Relaxed structures: C2/m SrBi2O4(100) on Fm-3m MgO(100)

2 cells of SrBi2O4(100) on 6 of MgO(100), with [010] along [001]; the film is strained by +4.0% and −3.5% in the plane and +0.4% along its normal. The learned potential PET-MAD placed the film on the substrate, for up to three pairs of terminations. DFT then relaxed up to 6 Å on each side of the interface, with the rest of the substrate held and the rest of the film rigid, and the same atoms of each slab alone.

The interface (16 Bi, 54 Mg, 86 O and 8 Sr atoms), relaxed in r2SCAN+rVV10:
164
Lattice="2.9591 2.9591 0 -8.8772 8.8772 0 0 0 50.4" pbc="T T F"
O 1.477 1.479 7.237
O -1.482 4.438 7.237
O 1.477 4.438 7.237
O -4.441 7.397 7.237
O -1.482 7.398 7.237
O -4.441 10.357 7.237
Mg -0.003 2.959 7.253
Mg 2.956 2.959 7.253
Mg -2.962 5.918 7.253
Mg -0.003 5.918 7.253
Mg -5.921 8.877 7.253
Mg -2.962 8.877 7.253
Mg 1.477 1.479 9.341
Mg -1.482 4.439 9.341
Mg 1.477 4.439 9.341
Mg -4.441 7.397 9.341
Mg -1.482 7.397 9.341
Mg -4.441 10.357 9.341
O -0.003 2.958 9.36
O 2.956 2.958 9.36
O -2.962 5.918 9.36
O -0.003 5.918 9.36
O -5.921 8.877 9.36
O -2.962 8.877 9.36
Mg -0.002 2.959 11.436
Mg 2.957 2.959 11.436
Mg -2.961 5.918 11.436
Mg -0.002 5.918 11.436
Mg -5.92 8.877 11.436
Mg -2.961 8.877 11.436
O 1.478 1.479 11.453
O -1.481 4.438 11.453
O 1.478 4.438 11.453
O -4.44 7.397 11.453
O -1.481 7.397 11.453
O -4.44 10.356 11.453
O 0 0 13.536
Mg -1.48 1.48 13.536
Mg 1.48 1.48 13.536
O -2.959 2.959 13.536
O 0 2.959 13.536
Mg -4.439 4.439 13.536
Mg -1.479 4.439 13.536
O -5.918 5.918 13.536
O -2.959 5.918 13.536
Mg -7.398 7.398 13.536
Mg -4.439 7.398 13.536
O -5.918 8.877 13.536
Mg 0 0 15.628
O -1.48 1.48 15.628
O 1.48 1.48 15.628
Mg -2.959 2.959 15.628
Mg 0 2.959 15.628
O -4.439 4.439 15.628
O -1.479 4.439 15.628
Mg -5.918 5.918 15.628
Mg -2.959 5.918 15.628
O -7.398 7.398 15.628
O -4.439 7.398 15.628
Mg -5.918 8.877 15.628
O 0 0 17.721
Mg -1.48 1.48 17.721
Mg 1.48 1.48 17.721
O -2.959 2.959 17.721
O 0 2.959 17.721
Mg -4.439 4.439 17.721
Mg -1.479 4.439 17.721
O -5.918 5.918 17.721
O -2.959 5.918 17.721
Mg -7.398 7.398 17.721
Mg -4.439 7.398 17.721
O -5.918 8.877 17.721
O -1.476 1.475 19.826
Mg -2.953 2.953 19.817
Mg 0.008 2.951 19.826
O -4.439 4.439 19.818
O -1.477 4.436 19.818
Mg -5.923 5.923 19.822
Mg -2.96 5.919 19.815
O -7.398 7.398 19.831
O -4.442 7.401 19.825
Mg -8.876 8.876 19.839
Mg -5.923 8.882 19.829
O -7.395 10.354 19.834
Mg -1.458 1.458 21.942
O -2.955 2.955 21.903
O 0.003 2.956 21.926
Mg -4.437 4.436 21.907
Mg -1.475 4.433 21.907
O -2.96 5.918 21.909
Mg -7.413 7.413 21.946
Mg -4.443 7.402 21.922
O -5.918 8.876 21.94
O -2.96 8.877 21.92
O -8.874 8.874 21.953
Mg -7.396 10.355 21.973
Mg -2.957 2.956 23.956
Mg -0.012 2.97 23.991
O -1.482 4.44 24.019
Mg -2.948 5.907 23.981
O -1.473 7.39 24.025
Mg -5.92 8.878 24.006
Mg -2.937 8.854 23.985
O -1.491 1.49 24.062
O 1.476 1.483 24.103
O -4.432 7.39 24.058
O -4.421 10.338 24.057
Mg -0.005 0.005 24.237
O -8.728 8.732 26.529
Bi -4.215 10.129 26.915
Bi 1.102 1.861 27.11
Bi -2.925 2.926 27.092
O -6.243 9.197 27.139
O -1.919 4.881 27.458
Bi -3.465 6.419 27.489
O -1.465 7.377 27.506
O -6.879 6.878 28.923
O -2.38 2.38 28.961
O 1.098 1.861 29.158
O -3.48 6.436 29.489
Sr -6.127 9.087 30.023
Sr -1.729 4.69 30.099
Sr 1.923 3.992 30.506
Sr -2.559 8.474 30.603
O -3.795 3.799 31.213
O -8.227 8.232 31.205
O -0.376 3.324 31.731
O -4.815 7.763 31.731
Bi -3.724 3.738 33.215
Bi -8.162 8.176 33.215
O 2.119 3.795 33.329
O -2.32 8.233 33.329
O -2.773 5.739 33.415
O -7.212 10.178 33.415
Bi 0.134 2.817 33.653
Bi -4.304 7.255 33.653
Bi -1.949 4.913 36.563
Bi -6.388 9.351 36.563
O 0.956 1.989 36.797
O -3.483 6.428 36.797
O -0.975 6.893 36.89
O -5.414 11.331 36.89
Bi 1.908 3.989 36.998
Bi -2.531 8.427 36.998
O -1.441 4.403 38.483
O -5.879 8.842 38.483
O 1.97 3.93 39.012
O -2.468 8.369 39.012
Sr -0.755 6.669 39.657
Sr -5.193 11.107 39.657
Sr -0.114 3.061 40.166
Sr -4.553 7.5 40.166
O -2.833 5.785 40.842
O -7.272 10.223 40.842
O 0.577 5.335 41.303
O -3.862 9.774 41.303
O 0.066 2.883 42.903
Bi -2.828 5.777 42.857
O -4.373 7.322 42.903
Bi -7.266 10.215 42.857
O 2.566 3.342 43.025
O -1.873 7.781 43.025
Bi 1.044 4.864 43.225
Bi -3.395 9.303 43.225

The strained slab of C2/m SrBi2O4(100) alone (16 Bi, 32 O and 8 Sr atoms), relaxed in r2SCAN+rVV10:
56
Lattice="2.9591 2.9591 0 -8.8772 8.8772 0 0 0 30.24" pbc="T T F"
Bi -2.823 2.826 6.991
Bi -7.262 7.265 6.991
O -4.339 4.341 7.206
O -8.778 8.78 7.205
Bi 1.053 1.907 7.392
O -1.836 4.797 7.351
Bi -3.386 6.346 7.392
O -6.274 9.235 7.351
O -2.328 2.331 8.899
O -6.767 6.77 8.899
O 1.07 1.891 9.401
O -3.369 6.329 9.401
Sr -1.649 4.614 10.055
Sr -6.088 9.052 10.055
Sr -1.007 1.007 10.582
Sr -5.445 5.446 10.582
O -3.728 3.737 11.217
O -8.167 8.175 11.217
O -0.326 3.279 11.742
O -4.764 7.718 11.742
Bi -3.674 3.693 13.225
Bi -8.112 8.131 13.225
O -0.79 0.791 13.339
O -5.229 5.229 13.339
O -2.723 5.694 13.425
O -7.162 10.133 13.425
Bi 0.184 2.772 13.663
Bi -4.254 7.21 13.663
Bi -1.899 4.868 16.573
Bi -6.338 9.306 16.573
O 1.006 1.944 16.807
O -3.432 6.383 16.807
O -3.884 3.889 16.9
O -8.323 8.327 16.9
Bi 1.958 3.944 17.009
Bi -2.481 8.382 17.009
O -1.391 4.358 18.493
O -5.829 8.797 18.493
O 2.021 3.885 19.023
O -2.418 8.324 19.023
Sr -3.663 3.664 19.667
Sr -8.102 8.103 19.667
Sr -0.064 3.016 20.177
Sr -4.502 7.455 20.177
O -2.783 5.74 20.852
O -7.221 10.178 20.852
O -2.332 2.331 21.314
O -6.77 6.77 21.314
O 0.116 2.838 22.913
Bi -2.777 5.731 22.867
O -4.323 7.277 22.913
Bi -7.216 10.17 22.867
O 2.616 3.297 23.035
O -1.823 7.736 23.035
Bi 1.094 4.819 23.235
Bi -3.345 9.258 23.235
